Relaxed crystal structures

Ir4Ga8B (I41/acd), relaxed in r2SCAN:
{"group": "I4_1/acd", "origin": 2, "cell": {"a": 8.532, "c": 21.094}, "sites": [["Ir", "16d", 0, 0.25, 0.0228], ["Ir", "16f", 0.1763, 0.4263, 0.125], ["Ga", "32g", 0.0614, 0.035, 0.3117], ["Ga", "32g", 0.0638, 0.0346, 0.4406], ["B", "8b", 0, 0.25, 0.125]]}

HfInB (C2/m), no spin, relaxed in r2SCAN:
{"group": "C2/m", "cell": {"a": 5.621, "b": 3.197, "c": 10.873, "beta": 84.49}, "sites": [["Hf", "4i", -0.0282, 0, 0.1521], ["In", "4i", 0.2625, 0, 0.3797], ["B", "4i", 0.3331, 0, -0.0008]]}

Hf6Pb4B3 (P-3m1), relaxed in r2SCAN:
{"group": "P-3m1", "cell": {"a": 3.472, "c": 25.193}, "sites": [["Hf", "2d", "1/3", "2/3", 0.049], ["Hf", "2d", "1/3", "2/3", 0.245], ["Hf", "2d", "2/3", "1/3", 0.3422], ["Pb", "2d", "2/3", "1/3", 0.1468], ["Pb", "2d", "1/3", "2/3", 0.4434], ["B", "1a", 0, 0, 0], ["B", "2c", 0, 0, 0.2937]]}

Hf2Pb2B (R-3m), no spin, relaxed in r2SCAN:
{"group": "R-3m", "cell": {"a": 3.503, "c": 30.49}, "sites": [["Hf", "6c", 0, 0, 0.2936], ["Pb", "6c", 0, 0, 0.4515], ["B", "3a", 0, 0, 0]]}

Hf2BBi2 (R-3m), relaxed in r2SCAN:
{"group": "R-3m", "cell": {"a": 3.439, "c": 35.991}, "sites": [["Hf", "6c", 0, 0, 0.2985], ["Bi", "6c", 0, 0, 0.4387], ["B", "3a", 0, 0, 0]]}

Hf6Pb4B3 (R-3m), relaxed in r2SCAN:
{"group": "R-3m", "cell": {"a": 3.476, "c": 74.894}, "sites": [["Hf", "6c", 0, 0, 0.3498], ["Hf", "6c", 0, 0, 0.4155], ["Hf", "6c", 0, 0, 0.2185], ["Pb", "6c", 0, 0, 0.2841], ["Pb", "6c", 0, 0, 0.4802], ["B", "3a", 0, 0, 0], ["B", "6c", 0, 0, 0.0986]]}

Hf6Tl4B3 (P-3m1), relaxed in r2SCAN:
{"group": "P-3m1", "cell": {"a": 3.441, "c": 24.85}, "sites": [["Hf", "2d", "1/3", "2/3", 0.0505], ["Hf", "2d", "1/3", "2/3", 0.2517], ["Hf", "2d", "2/3", "1/3", 0.3515], ["Tl", "2d", "2/3", "1/3", 0.1511], ["Tl", "2d", "1/3", "2/3", 0.4502], ["B", "1a", 0, 0, 0], ["B", "2c", 0, 0, 0.3022]]}

ZrPbB (R-3m), relaxed in PBEsol:
{"group": "R-3m", "cell": {"a": 3.253, "c": 35.029}, "sites": [["Zr", "6c", 0, 0, 0.0472], ["Pb", "6c", 0, 0, 0.454], ["B", "6c", 0, 0, 0.3332]]}

Hf2Hg2B3 (P-3m1), relaxed in r2SCAN:
{"group": "P-3m1", "cell": {"a": 3.176, "c": 22.612}, "sites": [["Hf", "2c", 0, 0, 0.0769], ["Hf", "2c", 0, 0, 0.2267], ["Hg", "2d", "1/3", "2/3", 0.3333], ["Hg", "2d", "2/3", "1/3", 0.4434], ["B", "2d", "1/3", "2/3", 0], ["B", "2d", "1/3", "2/3", 0.1532], ["B", "2d", "2/3", "1/3", 0.1534]]}

Hf12Pb5B6Bi4 (P-62m), relaxed in r2SCAN:
{"group": "P-62m", "cell": {"a": 5.978, "c": 18.839}, "sites": [["Hf", "2e", 0, 0, 0.1318], ["Hf", "4h", "1/3", "2/3", 0.1316], ["Hf", "6i", 0.3359, 0, 0.2637], ["Pb", "3f", 0.3332, 0, 0], ["Pb", "2e", 0, 0, 0.4083], ["Bi", "4h", "1/3", "2/3", 0.3952], ["B", "6i", 0.6666, 0, 0.1968]]}

Hf12Pb5B6Bi4 (P-62m), relaxed in PBEsol:
{"group": "P-62m", "cell": {"a": 5.924, "c": 18.471}, "sites": [["Hf", "2e", 0, 0, 0.1332], ["Hf", "4h", "1/3", "2/3", 0.1332], ["Hf", "6i", 0.3363, 0, 0.2677], ["Pb", "3f", 0.3338, 0, 0], ["Pb", "2e", 0, 0, 0.4114], ["Bi", "4h", "1/3", "2/3", 0.4008], ["B", "6i", 0.6671, 0, 0.1998]]}

Hf2HgBBi2 (C2/m), relaxed in PBEsol:
{"group": "C2/m", "cell": {"a": 5.852, "b": 3.421, "c": 14.061, "beta": 82.64}, "sites": [["Hf", "4i", 0.3064, 0, 0.0902], ["Bi", "4i", 0.5859, 0, 0.2711], ["Hg", "2c", 0, 0, 0.5], ["B", "2a", 0, 0, 0]]}
